Relaxed structures from a DFT study of Mn substituting for Al at the Σ3 (112)[1-10] symmetric tilt grain boundary in L12 Al3Sc

They can include metastable forms and reference structures, such as a clean host or a free molecule. Learned potentials proposed many of the starting structures, and made any amorphous part.

A periodic cell (179 Al, 1 Mn and 60 Sc atoms, net moment 3.5 μB), relaxed in r2SCAN with the first 40 atoms held:
240
Lattice="11.5587 7.0782 0 -11.5587 7.0782 0 0 0 25.6101" pbc="T T T"
Sc 0 2.244 0.125
Sc 0 9.322 0.125
Al -7.167 4.613 0.354
Al -4.392 4.613 0.354
Al 4.392 4.613 0.354
Al 7.167 4.613 0.354
Al -1.486 4.699 0.416
Al 1.485 4.699 0.416
Al -1.486 11.777 0.416
Al 1.485 11.777 0.416
Sc -2.957 2.21 0.86
Sc 2.957 2.21 0.86
Al -5.78 9.195 0.866
Al 5.779 9.195 0.866
Sc -2.957 9.288 0.86
Sc 2.957 9.288 0.86
Al -10.169 7.025 1.826
Al -1.39 7.025 1.826
Al 1.39 7.025 1.826
Al 10.169 7.025 1.826
Al -7.186 6.944 1.862
Al -4.374 6.944 1.862
Al 4.373 6.943 1.862
Al 7.185 6.943 1.862
Al -5.78 4.835 23.697
Sc -2.883 4.805 23.654
Sc 2.883 4.805 23.654
Al 5.779 4.835 23.697
Sc -2.883 11.883 23.654
Sc 2.883 11.883 23.654
Al 0 4.733 23.753
Al 0 11.811 23.753
Al -9.997 7.127 24.718
Al -1.562 7.127 24.718
Al 1.562 7.127 24.718
Al 9.997 7.127 24.718
Al -7.208 7.172 24.718
Al -4.351 7.172 24.718
Al 4.351 7.172 24.718
Al 7.208 7.172 24.718
Al -2.899 4.568 2.746
Al 2.902 4.568 2.747
Al -2.899 11.646 2.748
Al 2.902 11.646 2.745
Sc -5.779 4.559 2.779
Sc 0.001 4.612 2.78
Sc 5.78 4.56 2.78
Sc 0.001 11.691 2.78
Al -1.423 2.215 3.413
Al 1.423 2.217 3.413
Al -1.422 9.294 3.413
Al 1.424 9.295 3.414
Al -7.222 9.275 3.474
Al -4.335 9.276 3.475
Al 4.336 9.274 3.474
Al 7.224 9.275 3.474
Sc -8.674 6.959 4.358
Al -5.779 6.956 4.357
Sc -2.883 6.96 4.359
Al 0.002 6.976 4.354
Sc 2.886 6.959 4.362
Al 5.78 6.955 4.36
Sc 8.675 6.96 4.362
Al 0.001 14.055 4.354
Al -7.224 4.603 5.231
Al -4.331 4.604 5.229
Al -1.443 4.615 5.226
Al 1.447 4.614 5.226
Al 4.335 4.604 5.236
Al 7.228 4.604 5.234
Al -1.444 11.693 5.228
Al 1.447 11.692 5.224
Al -2.881 2.245 5.99
Sc 0 2.249 5.981
Al 2.884 2.248 5.992
Sc -5.778 9.308 6.006
Al -2.881 9.325 5.991
Sc 0.002 9.327 5.981
Al 2.884 9.324 5.991
Sc 5.78 9.306 6.001
Al -7.231 6.944 6.862
Al -4.326 6.945 6.862
Al 4.331 6.943 6.87
Al 7.23 6.943 6.87
Al -10.116 6.958 6.87
Al -1.439 6.959 6.87
Al 1.442 6.956 6.872
Al 10.121 6.957 6.872
Al 0.002 4.611 7.75
Al 0.001 11.688 7.75
Al -5.778 4.577 7.753
Sc -2.892 4.601 7.77
Sc 2.899 4.601 7.783
Al 5.781 4.58 7.769
Sc -2.896 11.679 7.783
Sc 2.896 11.679 7.77
Al -1.432 2.236 8.481
Al 1.434 2.236 8.48
Al -7.228 9.284 8.475
Al -4.33 9.284 8.477
Al -1.431 9.314 8.48
Al 1.435 9.316 8.482
Al 4.331 9.288 8.474
Al 7.23 9.289 8.475
Sc -5.778 6.931 9.338
Al -8.651 6.948 9.388
Al -2.904 6.948 9.389
Al 2.9 6.944 9.396
Sc 5.78 6.94 9.352
Al 8.662 6.944 9.396
Sc -0.005 6.977 9.402
Sc 0.008 14.055 9.401
Al -1.495 4.691 10.381
Al 1.49 4.695 10.386
Al -1.485 11.775 10.385
Al 1.5 11.77 10.38
Al -7.196 4.657 10.499
Al -4.357 4.658 10.5
Al 4.354 4.66 10.531
Al 7.209 4.663 10.531
Sc -2.883 2.265 10.852
Al -0.001 2.34 10.949
Sc 2.88 2.27 10.851
Al -5.778 9.307 10.889
Sc -2.877 9.349 10.85
Sc 2.887 9.343 10.854
Al 5.781 9.322 10.889
Al 0.004 9.42 10.949
Al -9.996 7.031 11.915
Al -7.203 7.001 11.919
Al -4.354 7 11.919
Al -1.56 7.03 11.914
Al 1.529 7.041 11.911
Al 4.321 7.026 11.925
Al 7.242 7.026 11.924
Al 10.033 7.039 11.911
Sc -0.002 4.837 12.931
Sc 0.006 11.915 12.93
Al -1.483 2.388 13.222
Al 1.485 2.378 13.221
Mn 5.781 5.051 13.197
Al -1.48 9.457 13.22
Al 1.488 9.466 13.224
Al -7.161 9.584 13.161
Al -4.395 9.584 13.16
Al 4.391 9.558 13.167
Al 7.172 9.556 13.167
Sc -2.958 4.88 13.667
Sc 2.928 4.877 13.662
Al -5.778 4.977 13.662
Sc -2.926 11.957 13.66
Sc 2.96 11.959 13.668
Al -10.169 7.138 14.631
Al -1.385 7.138 14.63
Al 1.39 7.145 14.635
Al 10.174 7.146 14.634
Al 4.401 7.186 14.646
Al 7.163 7.185 14.646
Al -7.185 7.234 14.663
Al -4.37 7.234 14.663
Al -2.903 2.506 15.542
Al 2.906 2.521 15.547
Al -2.904 9.601 15.547
Al 2.905 9.584 15.544
Sc 0.003 2.474 15.582
Sc -5.778 9.601 15.582
Sc -0.001 9.551 15.583
Sc 5.781 9.599 15.583
Al -1.423 4.865 16.212
Al 1.423 4.869 16.216
Al 4.351 4.887 16.243
Al 7.21 4.888 16.242
Al -1.42 11.947 16.215
Al 1.426 11.944 16.212
Al -7.221 4.885 16.275
Al -4.334 4.886 16.274
Al 0 0.103 17.153
Sc -8.673 7.199 17.16
Al -5.778 7.202 17.156
Sc -2.884 7.201 17.159
Al 0.002 7.182 17.155
Sc 2.89 7.196 17.156
Al 5.781 7.202 17.156
Sc 8.67 7.197 17.154
Al -1.447 2.464 18.024
Al 1.445 2.464 18.027
Al -1.444 9.543 18.026
Al 1.446 9.54 18.026
Al -7.226 9.553 18.03
Al -4.332 9.553 18.032
Al 4.333 9.552 18.029
Al 7.225 9.552 18.031
Sc -5.779 4.849 18.801
Al -2.881 4.832 18.791
Sc 0 4.827 18.78
Al 2.885 4.83 18.782
Sc 5.78 4.848 18.796
Al -2.884 11.908 18.782
Sc 0.003 11.906 18.779
Al 2.883 11.911 18.791
Al -10.12 7.196 19.673
Al -7.231 7.21 19.663
Al -4.327 7.211 19.663
Al -1.438 7.197 19.672
Al 1.442 7.194 19.672
Al 4.328 7.208 19.662
Al 7.232 7.209 19.661
Al 10.118 7.196 19.67
Sc -2.894 2.474 20.568
Al -0.001 2.465 20.552
Sc 2.893 2.474 20.567
Al 0.001 9.543 20.553
Al -5.779 9.572 20.555
Sc -2.893 9.553 20.567
Sc 2.893 9.552 20.569
Al 5.779 9.57 20.554
Al -1.432 4.839 21.283
Al 1.433 4.839 21.281
Al -7.229 4.864 21.276
Al -4.329 4.864 21.274
Al 4.33 4.864 21.274
Al 7.23 4.864 21.273
Al -1.433 11.916 21.281
Al 1.432 11.918 21.282
Sc -5.779 7.211 22.14
Sc 5.78 7.211 22.14
Sc -0.001 0.1 22.209
Al -8.656 7.205 22.189
Al -2.902 7.206 22.188
Sc 0.001 7.178 22.21
Al 2.903 7.205 22.189
Al 8.655 7.205 22.188
Al -1.494 2.384 23.178
Al 1.493 2.384 23.178
Al -1.494 9.463 23.178
Al 1.493 9.462 23.179
Al -7.201 9.495 23.287
Al -4.36 9.497 23.285
Al 4.358 9.495 23.289
Al 7.199 9.496 23.287

A slab (180 Al and 60 Sc atoms, net moment 0.6 μB), relaxed in r2SCAN with the first 40 atoms held:
240
Lattice="11.5587 7.0782 0 -11.5587 7.0782 0 0 0 37.88" pbc="T T F"
Sc -2.836 4.814 17.928
Sc 2.929 4.818 17.918
Sc -2.836 11.893 17.928
Sc 2.929 11.896 17.918
Al -5.734 4.847 17.97
Al 0.047 4.75 18.023
Al 5.824 4.847 17.97
Al 0.047 11.828 18.023
Al -9.947 7.14 18.99
Al -1.515 7.139 18.989
Al 1.611 7.14 18.99
Al 10.043 7.139 18.989
Al -7.163 7.186 18.992
Al -4.303 7.18 18.992
Al 4.395 7.186 18.992
Al 7.255 7.18 18.992
Sc 0.047 2.251 20.009
Sc 0.047 9.329 20.009
Al -7.126 4.617 20.231
Al -4.346 4.615 20.234
Al 4.433 4.617 20.231
Al 7.213 4.615 20.234
Al -1.444 4.704 20.294
Al 1.534 4.707 20.292
Al -1.444 11.782 20.294
Al 1.534 11.785 20.292
Sc -2.911 2.212 20.728
Sc 2.998 2.212 20.741
Al -5.736 9.198 20.747
Al 5.823 9.198 20.747
Sc -2.911 9.29 20.728
Sc 2.998 9.29 20.741
Al -7.138 6.946 21.748
Al 4.42 6.946 21.748
Al -10.132 7.026 21.709
Al -1.352 7.025 21.714
Al 1.427 7.026 21.709
Al 10.207 7.026 21.714
Al -4.33 6.947 21.751
Al 7.228 6.947 21.751
Al -2.557 7.116 6.483
Al 9.002 7.115 6.484
Al 0.11 0.632 6.585
Al 0.11 7.711 6.586
Al -5.494 7.106 6.701
Al 6.067 7.108 6.7
Al 1.72 2.567 7.123
Al 1.718 9.651 7.118
Al -1.657 2.516 7.182
Al -7.13 9.401 7.236
Al 4.427 9.399 7.236
Al -1.657 9.595 7.181
Al -4.277 9.435 7.282
Al 7.281 9.437 7.281
Sc -0.048 4.979 7.476
Sc -0.049 12.057 7.476
Al -5.758 4.738 7.985
Al 5.799 4.739 7.984
Sc 3.023 4.822 8.018
Sc 3.025 11.9 8.018
Sc -2.983 4.818 8.106
Sc -2.985 11.895 8.107
Al -10.012 7.201 8.793
Al 1.548 7.203 8.793
Al -7.164 7.208 8.937
Al -1.415 7.205 8.917
Al 4.395 7.206 8.936
Al 10.143 7.204 8.917
Al -4.236 7.226 9.044
Al 7.323 7.227 9.044
Sc 0.058 2.498 9.682
Al 2.951 2.457 9.706
Al 2.951 9.535 9.704
Sc 0.058 9.576 9.683
Al -2.844 2.461 9.78
Sc -5.724 9.547 9.847
Al -2.844 9.538 9.78
Sc 5.834 9.547 9.847
Al -1.357 4.87 10.49
Al 1.459 4.878 10.459
Al -1.357 11.948 10.49
Al 1.459 11.956 10.459
Al -7.193 4.843 10.57
Al -4.291 4.84 10.613
Al 4.365 4.843 10.57
Al 7.267 4.84 10.614
Al 0.063 0.139 11.379
Sc -8.628 7.208 11.429
Al 0.063 7.218 11.38
Sc 2.93 7.208 11.428
Al -5.739 7.196 11.454
Sc -2.831 7.194 11.477
Al 5.819 7.196 11.454
Sc 8.728 7.194 11.476
Al 1.486 2.497 12.231
Al 1.486 9.575 12.231
Al -1.377 2.488 12.253
Al -7.184 9.549 12.297
Al -4.282 9.548 12.313
Al 4.375 9.549 12.297
Al 7.277 9.549 12.313
Al -1.377 9.566 12.254
Sc -5.736 4.84 13.09
Al -2.826 4.826 13.088
Al 2.92 4.835 13.065
Sc 5.822 4.841 13.09
Sc 0.051 4.855 13.052
Al -2.826 11.904 13.089
Sc 0.051 11.933 13.052
Al 2.92 11.914 13.065
Al -10.071 7.218 13.929
Al -7.194 7.214 13.937
Al -1.384 7.216 13.943
Al 1.488 7.218 13.929
Al 4.365 7.214 13.937
Al 10.175 7.216 13.943
Al -4.278 7.213 13.951
Al 7.281 7.213 13.951
Sc -2.841 2.479 14.847
Al 0.048 2.481 14.798
Sc 2.936 2.484 14.834
Al -5.735 9.572 14.82
Sc -2.842 9.557 14.847
Al 0.048 9.559 14.798
Sc 2.936 9.562 14.834
Al 5.824 9.572 14.82
Al -7.185 4.87 15.547
Al 1.478 4.853 15.547
Al 4.373 4.87 15.547
Al 1.478 11.931 15.547
Al -1.383 4.849 15.555
Al -4.281 4.866 15.556
Al 7.278 4.867 15.556
Al -1.383 11.928 15.555
Sc -5.734 7.219 16.415
Sc 5.824 7.219 16.415
Sc 0.047 0.118 16.475
Al -8.611 7.219 16.454
Al -2.856 7.215 16.465
Sc 0.047 7.196 16.475
Al 2.948 7.219 16.455
Al 8.702 7.215 16.465
Al -1.448 2.395 17.455
Al 1.544 2.396 17.451
Al -1.448 9.473 17.455
Al 1.544 9.474 17.451
Al -7.156 9.507 17.56
Al -4.308 9.504 17.574
Al 4.403 9.507 17.56
Al 7.25 9.504 17.574
Al -2.857 4.576 22.624
Al 2.944 4.574 22.623
Al -2.857 11.655 22.624
Al 2.944 11.652 22.623
Sc -5.739 4.563 22.656
Sc 0.046 4.615 22.651
Sc 5.82 4.563 22.656
Sc 0.046 11.694 22.651
Al -1.382 2.222 23.288
Al 1.465 2.22 23.29
Al -1.382 9.3 23.289
Al 1.465 9.298 23.291
Al -7.175 9.281 23.356
Al -4.29 9.28 23.35
Al 4.383 9.281 23.356
Al 7.268 9.28 23.35
Sc -8.63 6.974 24.237
Al -5.73 6.966 24.233
Al 0.036 6.984 24.223
Sc 2.929 6.974 24.237
Al 5.828 6.966 24.234
Al 0.036 14.063 24.223
Sc -2.843 6.971 24.262
Sc 8.715 6.971 24.262
Al -7.177 4.61 25.111
Al -4.294 4.611 25.101
Al -1.399 4.612 25.089
Al 1.488 4.612 25.1
Al 4.381 4.61 25.11
Al 7.265 4.611 25.101
Al -1.4 11.689 25.089
Al 1.488 11.691 25.101
Al -2.842 2.235 25.895
Sc 0.035 2.25 25.86
Al 2.933 2.243 25.913
Sc -5.723 9.32 25.879
Al -2.841 9.313 25.895
Sc 0.035 9.328 25.861
Al 2.933 9.322 25.915
Sc 5.836 9.32 25.88
Al -10.111 6.968 26.728
Al -7.14 6.963 26.731
Al 1.448 6.968 26.729
Al 4.418 6.963 26.732
Al -4.29 6.959 26.797
Al -1.399 6.962 26.791
Al 7.269 6.959 26.797
Al 10.16 6.963 26.791
Sc -2.843 4.563 27.541
Sc -2.844 11.642 27.541
Al -5.717 4.586 27.649
Al 0.029 4.588 27.64
Sc 2.933 4.628 27.607
Al 5.841 4.587 27.65
Al 0.028 11.666 27.639
Sc 2.933 11.706 27.609
Al -1.379 2.227 28.45
Al 1.448 2.274 28.439
Al -7.139 9.353 28.441
Al 1.449 9.352 28.44
Al 4.42 9.352 28.442
Al -4.306 9.303 28.455
Al -1.379 9.305 28.45
Al 7.253 9.303 28.456
Al -8.625 7.115 28.99
Al 2.934 7.112 28.992
Al -2.844 6.848 29.33
Al 8.715 6.848 29.329
Sc -5.774 6.954 29.366
Sc 0.089 6.953 29.364
Sc 5.785 6.954 29.367
Sc 0.089 14.031 29.362
Al -7.055 4.49 30.184
Al -4.26 4.542 30.177
Al -1.425 4.543 30.179
Al 1.368 4.494 30.179
Al 4.498 4.492 30.186
Al 7.297 4.542 30.177
Al -1.427 11.621 30.18
Al 1.363 11.57 30.177
Sc -2.839 2.108 30.91
Sc 2.938 2.115 30.922
Al 0.014 2.34 30.921
Sc -2.842 9.186 30.911
Sc 2.938 9.196 30.923
Al -5.702 9.418 30.927
Al 0.012 9.418 30.923
Al 5.859 9.417 30.93
Al -8.632 6.216 31.4
Al 2.926 6.223 31.407

A slab (179 Al, 1 Mn and 60 Sc atoms, net moment 4 μB), relaxed in r2SCAN with the first 40 atoms held:
240
Lattice="11.5587 7.0782 0 -11.5587 7.0782 0 0 0 37.88" pbc="T T F"
Sc -2.837 4.815 17.928
Sc 2.929 4.818 17.918
Sc -2.837 11.892 17.928
Sc 2.929 11.896 17.918
Al -5.735 4.847 17.97
Al 0.047 4.75 18.023
Al 5.824 4.847 17.97
Al 0.047 11.828 18.023
Al -9.948 7.14 18.99
Al -1.516 7.138 18.99
Al 1.611 7.14 18.99
Al 10.043 7.139 18.99
Al -7.164 7.185 18.992
Al -4.304 7.18 18.992
Al 4.395 7.185 18.992
Al 7.255 7.18 18.992
Sc 0.047 2.251 20.009
Sc 0.047 9.329 20.009
Al -7.126 4.617 20.231
Al -4.346 4.615 20.234
Al 4.433 4.617 20.231
Al 7.213 4.615 20.234
Al -1.445 4.704 20.295
Al 1.534 4.707 20.292
Al -1.445 11.782 20.295
Al 1.534 11.785 20.292
Sc -2.911 2.212 20.728
Sc 2.998 2.212 20.741
Al -5.736 9.197 20.747
Al 5.823 9.198 20.747
Sc -2.911 9.29 20.728
Sc 2.998 9.29 20.741
Al -7.139 6.947 21.748
Al 4.42 6.946 21.748
Al -10.132 7.026 21.709
Al -1.352 7.026 21.714
Al 1.427 7.026 21.709
Al 10.207 7.026 21.714
Al -4.331 6.947 21.751
Al 7.228 6.947 21.751
Al -2.567 7.12 6.49
Al 8.815 7.177 6.522
Al -0.002 0.594 6.584
Al 0.099 7.723 6.593
Al -5.496 7.127 6.693
Mn 6.052 7.17 6.823
Al 1.667 2.536 7.139
Al 1.748 9.625 7.127
Al -1.659 2.534 7.215
Al -7.156 9.386 7.234
Al 4.466 9.425 7.186
Al 7.258 9.448 7.229
Al -1.667 9.593 7.19
Al -4.286 9.455 7.287
Sc -0.053 4.983 7.473
Sc -0.034 12.022 7.491
Al 5.804 4.756 7.944
Al -5.766 4.769 8.009
Sc 3.017 4.792 8.024
Sc 3.02 11.896 8.025
Sc -2.988 4.823 8.117
Sc -2.979 11.895 8.121
Al -10.036 7.201 8.779
Al 1.544 7.189 8.787
Al -7.175 7.197 8.936
Al -1.421 7.204 8.921
Al 4.404 7.199 8.878
Al 10.129 7.198 8.92
Al -4.241 7.229 9.043
Al 7.321 7.226 9.041
Al 2.935 2.441 9.71
Sc 0.05 2.495 9.697
Al 2.964 9.528 9.686
Sc 0.061 9.569 9.68
Al -2.853 2.462 9.781
Sc -5.738 9.547 9.832
Al -2.847 9.54 9.788
Sc 5.835 9.556 9.844
Al -1.362 4.87 10.498
Al 1.458 4.87 10.465
Al -1.361 11.939 10.5
Al 1.457 11.953 10.457
Al -7.197 4.846 10.576
Al -4.297 4.846 10.619
Al 4.372 4.837 10.56
Al 7.263 4.834 10.614
Al 0.054 0.134 11.383
Sc -8.638 7.205 11.433
Al 0.067 7.214 11.38
Sc 2.943 7.203 11.403
Al -5.746 7.197 11.453
Sc -2.83 7.193 11.48
Al 5.825 7.196 11.451
Sc 8.727 7.194 11.48
Al 1.482 2.493 12.235
Al 1.49 9.566 12.225
Al -1.384 2.487 12.257
Al -7.187 9.547 12.292
Al -4.285 9.548 12.308
Al 4.376 9.548 12.292
Al -1.376 9.561 12.254
Al 7.276 9.551 12.312
Sc -5.738 4.842 13.094
Al -2.827 4.827 13.092
Al 2.921 4.837 13.058
Sc 5.821 4.839 13.093
Sc 0.05 4.853 13.054
Al -2.827 11.9 13.086
Sc 0.053 11.926 13.053
Al 2.921 11.912 13.068
Al -10.073 7.215 13.931
Al -7.196 7.214 13.938
Al -1.384 7.215 13.944
Al 1.493 7.215 13.922
Al 4.366 7.214 13.93
Al 7.278 7.213 13.95
Al 10.171 7.213 13.945
Al -4.28 7.215 13.952
Al 0.047 2.481 14.799
Sc 2.935 2.485 14.83
Al -5.736 9.571 14.817
Sc -2.842 9.556 14.846
Al 0.048 9.556 14.797
Sc 2.936 9.562 14.832
Al 5.823 9.571 14.82
Sc -2.843 2.479 14.851
Al -7.186 4.87 15.549
Al 1.478 4.853 15.546
Al 4.373 4.871 15.546
Al 1.477 11.928 15.548
Al -1.382 4.849 15.556
Al -4.283 4.867 15.557
Al 7.276 4.865 15.555
Al -1.383 11.925 15.555
Sc -5.735 7.219 16.416
Sc 5.824 7.218 16.414
Sc 0.046 0.116 16.474
Al -8.611 7.219 16.454
Al -2.857 7.216 16.465
Sc 0.047 7.195 16.475
Al 2.948 7.218 16.452
Al 8.702 7.214 16.465
Al 1.543 2.396 17.449
Al 1.544 9.474 17.449
Al -1.449 2.395 17.457
Al -1.449 9.473 17.455
Al -7.157 9.506 17.56
Al -4.309 9.503 17.573
Al 4.402 9.506 17.558
Al 7.249 9.503 17.573
Al -2.857 4.577 22.625
Al 2.944 4.574 22.624
Al -2.857 11.655 22.625
Al 2.944 11.652 22.623
Sc -5.739 4.563 22.656
Sc 0.046 4.616 22.652
Sc 5.82 4.563 22.656
Sc 0.046 11.694 22.651
Al -1.382 2.222 23.289
Al 1.465 2.22 23.29
Al -4.29 9.28 23.35
Al -1.382 9.3 23.289
Al 1.466 9.298 23.291
Al -7.175 9.281 23.356
Al 4.383 9.28 23.356
Al 7.269 9.28 23.35
Sc -8.63 6.974 24.237
Al -5.73 6.966 24.233
Al 0.036 6.984 24.223
Sc 2.929 6.974 24.237
Al 5.828 6.966 24.233
Al 0.036 14.063 24.223
Sc -2.843 6.971 24.262
Sc 8.715 6.971 24.262
Al -7.177 4.61 25.11
Al -4.293 4.611 25.101
Al -1.399 4.612 25.089
Al 1.488 4.613 25.1
Al 4.382 4.61 25.11
Al 7.265 4.611 25.101
Al -1.399 11.69 25.089
Al 1.488 11.691 25.1
Al -2.841 2.235 25.895
Sc 0.035 2.25 25.861
Al 2.933 2.243 25.914
Sc -5.723 9.32 25.879
Al -2.841 9.313 25.895
Sc 0.035 9.328 25.861
Al 2.933 9.321 25.914
Sc 5.836 9.32 25.879
Al -10.111 6.968 26.728
Al -7.14 6.963 26.731
Al 1.448 6.968 26.729
Al 4.419 6.963 26.732
Al -4.289 6.959 26.797
Al -1.398 6.962 26.791
Al 7.269 6.959 26.797
Al 10.16 6.962 26.791
Sc -2.843 4.563 27.541
Sc -2.843 11.641 27.541
Al -5.717 4.586 27.649
Al 0.029 4.588 27.64
Sc 2.933 4.628 27.608
Al 5.842 4.586 27.65
Al 0.029 11.666 27.639
Sc 2.933 11.706 27.608
Al -1.379 2.227 28.45
Al 1.449 2.274 28.439
Al -7.139 9.353 28.442
Al 1.449 9.352 28.44
Al 4.42 9.352 28.442
Al -4.305 9.303 28.455
Al -1.379 9.305 28.45
Al 7.253 9.303 28.456
Al -8.625 7.114 28.99
Al 2.934 7.113 28.992
Al -2.844 6.848 29.329
Al 8.715 6.848 29.329
Sc -5.774 6.954 29.366
Sc 0.089 6.953 29.364
Sc 5.785 6.954 29.367
Sc 0.089 14.031 29.362
Al -7.057 4.49 30.184
Al -4.261 4.541 30.177
Al -1.426 4.542 30.18
Al 1.366 4.492 30.178
Al 4.5 4.491 30.186
Al 7.298 4.541 30.177
Al -1.426 11.621 30.18
Al 1.366 11.571 30.177
Sc -2.84 2.107 30.911
Sc 2.938 2.116 30.923
Al 0.013 2.339 30.922
Sc -2.841 9.186 30.911
Sc 2.938 9.195 30.923
Al -5.701 9.418 30.928
Al 0.013 9.418 30.923
Al 5.858 9.417 30.929
Al -8.63 6.218 31.402
Al 2.926 6.22 31.405
